Relaxed crystal structures

Ba2MoN3 (Cmce), relaxed in r2SCAN:
{"group": "Cmce", "cell": {"a": 6.05, "b": 11.759, "c": 13.282}, "sites": [["Ba", "8f", 0, 0.0644, 0.1349], ["Ba", "8f", 0, 0.1399, 0.5853], ["Mo", "8f", 0, 0.2409, 0.3379], ["N", "8e", 0.25, 0.2682, 0.25], ["N", "8f", 0, 0.0904, 0.3759], ["N", "8f", 0, 0.1577, 0.946]]}

NdTh2N3 (Fddd), relaxed in r2SCAN:
{"group": "Fddd", "origin": 2, "cell": {"a": 7.306, "b": 10.333, "c": 21.922}, "sites": [["Nd", "16g", 0.125, 0.125, 0.042], ["Th", "16g", 0.125, 0.125, 0.3736], ["Th", "16g", 0.125, 0.125, 0.5406], ["N", "16e", 0.3884, 0.125, 0.125], ["N", "32h", 0.1189, 0.3687, 0.7057]]}

CaTi2N3 (P-3m1), relaxed in revTPSS:
{"group": "P-3m1", "cell": {"a": 3.07, "c": 7.911}, "sites": [["Ca", "1a", 0, 0, 0], ["Ti", "2d", "1/3", "2/3", 0.3442], ["N", "1b", 0, 0, 0.5], ["N", "2d", "1/3", "2/3", 0.796]]}

CaTi2N3 (Immm), relaxed in revTPSS:
{"group": "Immm", "cell": {"a": 3.308, "b": 4.158, "c": 10.331}, "sites": [["Ca", "2a", 0, 0, 0], ["Ti", "4i", 0, 0, 0.3121], ["N", "2c", 0.5, 0.5, 0], ["N", "4j", 0.5, 0, 0.2003]]}

YZr2N3 (I4/mmm), relaxed in r2SCAN:
{"group": "I4/mmm", "cell": {"a": 3.313, "c": 13.997}, "sites": [["Y", "2a", 0, 0, 0], ["Zr", "4e", 0, 0, 0.332], ["N", "2b", 0, 0, 0.5], ["N", "4e", 0, 0, 0.1712]]}

YZr2N3 (C2/m), relaxed in r2SCAN:
{"group": "C2/m", "cell": {"a": 5.719, "b": 9.9, "c": 5.738, "beta": 109.44}, "sites": [["Y", "4g", 0, 0.1668, 0], ["Zr", "2b", 0, 0.5, 0], ["Zr", "2c", 0, 0, 0.5], ["Zr", "4h", 0, 0.3333, 0.5], ["N", "4i", 0.2622, 0, 0.2644], ["N", "8j", 0.2499, 0.3371, 0.261]]}
